Relaxed structures: Pm-3m MgAg(100) on Fm-3m Cu(100)

5 cells of MgAg(100) on 8 of Cu(100), with [02-1] along [001]; the film is strained by −2.8% and −2.8% in the plane and +4.6% along its normal. The learned potential PET-MAD placed the film on the substrate, for up to three pairs of terminations. DFT then relaxed up to 6 Å on each side of the interface, with the rest of the substrate held and the rest of the film rigid, and the same atoms of each slab alone.

The interface (20 Ag, 56 Cu and 20 Mg atoms), relaxed in r2SCAN+rVV10:
96
Lattice="5.0479 5.0479 0 -5.0479 5.0479 0 0 0 38.4" pbc="T T F"
Cu 0 2.523 6.895
Cu -2.524 5.047 6.895
Cu 0 5.047 6.895
Cu 2.524 5.047 6.895
Cu -2.524 7.571 6.895
Cu 0 7.571 6.895
Cu 2.524 7.571 6.895
Cu 0 10.095 6.895
Cu 1.261 1.261 8.613
Cu -1.263 3.784 8.613
Cu 1.261 3.784 8.613
Cu 3.785 3.785 8.613
Cu -1.263 6.308 8.613
Cu 1.261 6.308 8.613
Cu 3.785 6.308 8.613
Cu 1.261 8.832 8.613
Cu 0.001 0.001 10.391
Cu -2.523 2.525 10.391
Cu 0.001 2.525 10.391
Cu 2.525 2.525 10.391
Cu -2.523 5.049 10.391
Cu 0.001 5.049 10.391
Cu 2.525 5.049 10.391
Cu 0.001 7.573 10.391
Cu -1.262 1.262 12.145
Cu 1.262 1.262 12.145
Cu -3.786 3.786 12.145
Cu -1.262 3.786 12.145
Cu 1.262 3.786 12.145
Cu 3.786 3.786 12.145
Cu -1.262 6.31 12.145
Cu 1.262 6.31 12.145
Cu 0.001 2.524 13.904
Cu -2.525 5.049 13.892
Cu 2.525 5.046 13.892
Cu -0.011 5.069 13.904
Cu -2.502 7.582 13.905
Cu 0 7.57 13.918
Cu 2.503 7.56 13.904
Cu 0.011 10.073 13.904
Cu -1.305 3.81 15.624
Cu 1.287 3.828 15.629
Cu -3.742 6.29 15.63
Cu 3.767 6.265 15.625
Cu -1.252 6.346 15.742
Cu 1.226 6.317 15.736
Cu -1.225 8.819 15.742
Cu 1.249 8.797 15.736
Cu -0.005 2.531 17.18
Cu -2.525 5.039 17.438
Cu 2.532 5.044 17.438
Cu 0.065 0.078 17.466
Cu -2.454 2.456 17.455
Cu 2.449 2.581 17.479
Cu -0.061 4.98 17.468
Cu 0.008 7.572 17.686
Mg 0.043 2.479 19.601
Mg -3.117 3.612 19.63
Mg 3.958 4.389 19.623
Mg 1.142 5.646 19.628
Mg -1.861 6.428 19.622
Ag -0.939 4.467 21.347
Ag 2.01 3.465 21.352
Ag -4.042 5.559 21.355
Ag 3.103 6.566 21.351
Ag 0.032 7.543 21.365
Mg -2.998 3.516 23.022
Mg 4.055 4.506 23.023
Mg 1.057 5.525 23.02
Mg -1.981 6.514 23.02
Mg 0.034 2.491 23.07
Ag 2.053 3.501 24.703
Ag -0.976 4.51 24.703
Ag -4.005 5.52 24.703
Ag 3.062 6.529 24.703
Ag 0.033 7.539 24.703
Mg 0.033 2.491 26.422
Mg -2.995 3.501 26.422
Mg 4.072 4.51 26.422
Mg 1.043 5.52 26.422
Mg -1.986 6.529 26.422
Ag 2.051 3.502 28.118
Ag -0.978 4.512 28.118
Ag -4.006 5.521 28.118
Ag 3.061 6.531 28.118
Ag 0.032 7.54 28.118
Mg 0.032 2.491 29.85
Mg -2.997 3.501 29.85
Mg 4.07 4.51 29.85
Mg 1.041 5.52 29.85
Mg -1.987 6.529 29.85
Ag 2.051 3.501 31.503
Ag -0.978 4.511 31.503
Ag -4.006 5.52 31.503
Ag 3.061 6.53 31.503
Ag 0.032 7.54 31.503

The strained slab of Pm-3m MgAg(100) alone (20 Ag and 20 Mg atoms), relaxed in r2SCAN+rVV10:
40
Lattice="5.0479 5.0479 0 -5.0479 5.0479 0 0 0 25.6" pbc="T T F"
Mg 0.035 2.49 6.998
Mg -2.994 3.5 7
Mg 4.072 4.508 7
Mg 1.045 5.519 7
Mg -1.984 6.527 7
Ag 2.053 3.499 8.572
Ag -0.974 4.508 8.572
Ag -4.004 5.519 8.571
Ag 3.064 6.528 8.571
Ag 0.035 7.537 8.572
Mg 0.035 2.489 10.267
Mg -2.994 3.499 10.267
Mg 4.073 4.508 10.267
Mg 1.044 5.518 10.267
Mg -1.984 6.527 10.267
Ag 2.054 3.499 11.93
Ag -0.975 4.508 11.93
Ag -4.004 5.518 11.93
Ag 3.063 6.528 11.93
Ag 0.035 7.537 11.93
Mg 0.035 2.489 13.649
Mg -2.994 3.499 13.649
Mg 4.073 4.508 13.649
Mg 1.044 5.518 13.649
Mg -1.984 6.528 13.649
Ag 2.052 3.5 15.345
Ag -0.976 4.51 15.345
Ag -4.005 5.519 15.345
Ag 3.062 6.529 15.345
Ag 0.033 7.538 15.345
Mg 0.033 2.489 17.077
Mg -2.996 3.499 17.077
Mg 4.071 4.508 17.077
Mg 1.043 5.518 17.077
Mg -1.986 6.528 17.077
Ag 2.052 3.499 18.73
Ag -0.976 4.509 18.73
Ag -4.005 5.519 18.73
Ag 3.062 6.528 18.73
Ag 0.033 7.538 18.73

The interface (20 Ag, 56 Cu and 20 Mg atoms), relaxed in r2SCAN+rVV10:
96
Lattice="5.0479 5.0479 0 -5.0479 5.0479 0 0 0 38.4" pbc="T T F"
Cu 0 2.523 6.983
Cu -2.524 5.047 6.983
Cu 0 5.047 6.983
Cu 2.524 5.047 6.983
Cu -2.524 7.571 6.983
Cu 0 7.571 6.983
Cu 2.524 7.571 6.983
Cu 0 10.095 6.983
Cu 1.261 1.261 8.701
Cu -1.263 3.784 8.701
Cu 1.261 3.784 8.701
Cu 3.785 3.785 8.701
Cu -1.263 6.308 8.701
Cu 1.261 6.308 8.701
Cu 3.785 6.308 8.701
Cu 1.261 8.832 8.701
Cu 0.001 0.001 10.479
Cu -2.523 2.525 10.479
Cu 0.001 2.525 10.479
Cu 2.525 2.525 10.479
Cu -2.523 5.049 10.479
Cu 0.001 5.049 10.479
Cu 2.525 5.049 10.479
Cu 0.001 7.573 10.479
Cu -1.262 1.262 12.233
Cu 1.262 1.262 12.233
Cu -3.786 3.786 12.233
Cu -1.262 3.786 12.233
Cu 1.262 3.786 12.233
Cu 3.786 3.786 12.233
Cu -1.262 6.31 12.233
Cu 1.262 6.31 12.233
Cu -0.01 0.018 13.996
Cu -2.506 2.533 13.992
Cu -0.003 2.532 14.006
Cu 2.506 2.513 13.994
Cu 0.009 5.03 13.999
Cu 2.516 5.043 13.984
Cu -2.516 5.056 13.984
Cu 0.005 7.564 14.001
Cu -3.746 3.822 15.708
Cu 3.736 3.787 15.714
Cu 1.298 6.272 15.748
Cu -1.27 1.299 15.8
Cu 1.237 1.291 15.809
Cu -1.226 3.796 15.843
Cu -1.269 6.269 15.756
Cu 1.238 3.757 15.852
Cu 0.049 7.595 17.311
Cu 4.973 4.984 17.441
Cu -2.556 2.591 17.54
Cu 2.524 5.023 17.547
Cu -2.589 5.076 17.547
Cu 0.042 5.121 17.636
Cu -2.425 7.517 17.559
Cu -0.023 2.482 17.745
Ag 1.621 3.542 19.619
Ag -1.34 4.245 19.63
Ag -4.223 5.579 19.672
Ag 2.83 6.393 19.72
Ag -0.433 7.344 19.689
Mg -3.371 3.389 21.281
Mg 3.757 4.393 21.309
Mg 0.679 5.43 21.335
Mg -0.276 2.399 21.387
Mg -2.326 6.432 21.372
Ag 1.726 3.431 23.002
Ag -1.337 4.395 22.994
Ag -4.337 5.399 22.985
Ag 2.718 6.424 22.965
Ag -0.303 7.444 22.981
Mg -0.307 2.39 24.699
Mg -3.335 3.4 24.699
Mg 3.732 4.409 24.699
Mg 0.703 5.419 24.699
Mg -2.326 6.428 24.699
Ag 1.712 3.4 26.418
Ag -1.316 4.409 26.418
Ag -4.345 5.419 26.418
Ag 2.722 6.428 26.418
Ag -0.307 7.438 26.418
Mg -0.307 2.39 28.104
Mg -3.336 3.399 28.104
Mg 3.732 4.409 28.104
Mg 0.703 5.418 28.104
Mg -2.326 6.428 28.104
Ag 1.712 3.402 29.835
Ag -1.317 4.411 29.835
Ag -4.345 5.421 29.835
Ag 2.722 6.43 29.835
Ag -0.307 7.44 29.835
Mg -0.307 2.391 31.465
Mg -3.336 3.4 31.465
Mg 3.731 4.41 31.465
Mg 0.702 5.419 31.465
Mg -2.327 6.429 31.465

The strained slab of Pm-3m MgAg(100) alone (20 Ag and 20 Mg atoms), relaxed in r2SCAN+rVV10:
40
Lattice="5.0479 5.0479 0 -5.0479 5.0479 0 0 0 25.6" pbc="T T F"
Ag 1.714 3.404 6.965
Ag -1.315 4.413 6.965
Ag -4.344 5.423 6.965
Ag 2.724 6.432 6.965
Ag -0.305 7.442 6.965
Mg -0.305 2.394 8.608
Mg -3.334 3.404 8.608
Mg 3.733 4.413 8.608
Mg 0.704 5.423 8.608
Mg -2.324 6.432 8.608
Ag 1.714 3.404 10.309
Ag -1.315 4.413 10.309
Ag -4.344 5.423 10.309
Ag 2.723 6.432 10.309
Ag -0.305 7.442 10.309
Mg -0.305 2.394 11.958
Mg -3.334 3.403 11.958
Mg 3.733 4.413 11.958
Mg 0.705 5.423 11.958
Mg -2.324 6.432 11.958
Ag 1.714 3.403 13.677
Ag -1.315 4.413 13.677
Ag -4.343 5.423 13.677
Ag 2.724 6.432 13.677
Ag -0.305 7.442 13.677
Mg -0.305 2.393 15.363
Mg -3.334 3.403 15.363
Mg 3.733 4.412 15.363
Mg 0.704 5.422 15.363
Mg -2.324 6.431 15.363
Ag 1.714 3.405 17.094
Ag -1.315 4.415 17.094
Ag -4.344 5.424 17.094
Ag 2.723 6.434 17.094
Ag -0.305 7.444 17.094
Mg -0.306 2.394 18.724
Mg -3.335 3.404 18.724
Mg 3.732 4.413 18.724
Mg 0.704 5.423 18.724
Mg -2.325 6.433 18.724
